Relaxed structures: In0.125Ga0.875As/AlAs0.125P0.875 on GaAs(001)

Each layer is strained to the substrate's lattice, and an alloy is one quasirandom cell.

A superlattice of the two layers (Al24As28Ga20In4P20), relaxed in r2SCAN:
96
Lattice="7.9917 0 0 0 7.9917 0 0 0 33.2253" pbc="T T T"
Ga 0.009 4.024 0.704
Ga 3.971 7.927 0.74
In 0.026 7.977 0.689
Ga 3.988 4.059 0.757
As 6.009 4.1 2.112
As 1.986 4.009 2.184
As 5.914 7.888 2.17
As 2.075 7.986 2.266
Ga 2.012 2.019 3.637
In 5.982 2.013 3.626
Ga 1.999 5.98 3.65
Ga 5.992 5.981 3.648
As 0.089 1.998 5.13
As 3.908 2.006 5.148
As -0.001 5.995 5.071
As 3.996 5.981 5.07
Ga 0.014 4.007 6.513
Ga 3.982 4.01 6.506
Ga 0.014 7.981 6.515
Ga 3.98 7.974 6.51
As 5.991 0.001 7.92
As 2.013 4.008 7.921
As 5.979 3.995 7.9
As 1.999 7.981 7.941
Ga 2.014 2.011 9.332
Ga 5.976 2.011 9.333
Ga 2.012 5.983 9.329
Ga 5.974 5.981 9.328
As 0.002 2.082 10.705
As 0.01 5.912 10.683
As 3.993 1.993 10.785
As 3.978 5.998 10.764
Ga 0.025 4.011 12.184
Ga 3.977 4.008 12.185
In 0.019 7.98 12.215
Ga 3.976 7.978 12.208
As 5.995 4.08 13.546
As 2.004 3.994 13.652
As 5.895 7.9 13.67
As 2.094 0.006 13.754
Ga 2.022 2.022 15.132
In 5.978 2.034 15.116
Ga 2.023 5.973 15.114
Ga 5.969 5.951 15.096
As 7.984 5.977 16.495
As 0.09 2.01 16.613
As 4.005 5.957 16.559
As 3.913 2.026 16.658
Al 7.966 7.958 17.933
Al 0.016 4.027 17.982
Al 3.983 4.015 18.042
Al 4.026 7.967 17.963
P 1.98 4.027 19.343
P 6.014 4.008 19.308
As 1.988 7.956 19.323
P 6.008 7.977 19.294
Al 1.95 2.034 20.642
Al 6.042 1.997 20.603
Al 6.003 5.992 20.65
Al 1.991 5.955 20.721
As 4.006 2.002 21.972
P 7.982 2.002 21.986
P 4.013 5.987 21.992
P 7.976 5.988 22.002
Al 7.989 -0.001 23.303
Al 4.005 4.032 23.343
Al 7.983 3.995 23.313
Al 3.999 7.953 23.333
P 1.991 4.001 24.635
P 6.001 4 24.638
P 1.99 7.986 24.628
P 6.003 7.987 24.63
Al 1.995 1.993 25.943
Al 5.996 1.999 25.933
Al 6.003 5.992 25.943
Al 1.989 5.998 25.952
P 4.004 1.994 27.242
P 4.003 5.998 27.248
P 7.983 2.001 27.257
P 7.984 5.991 27.263
Al 4.002 3.993 28.549
Al 4.04 0.004 28.563
Al 7.984 3.999 28.579
Al 7.948 7.99 28.562
As 1.995 0.004 29.917
P 2.014 3.996 29.861
P 5.976 4.001 29.882
P 5.997 7.989 29.93
Al 6.016 2.023 31.214
Al 1.974 2.066 31.24
Al 2.013 5.93 31.235
Al 5.976 5.971 31.236
P 7.986 2.11 32.531
P 0.01 5.891 32.486
As 4 2.008 32.625
P 3.98 5.983 32.58
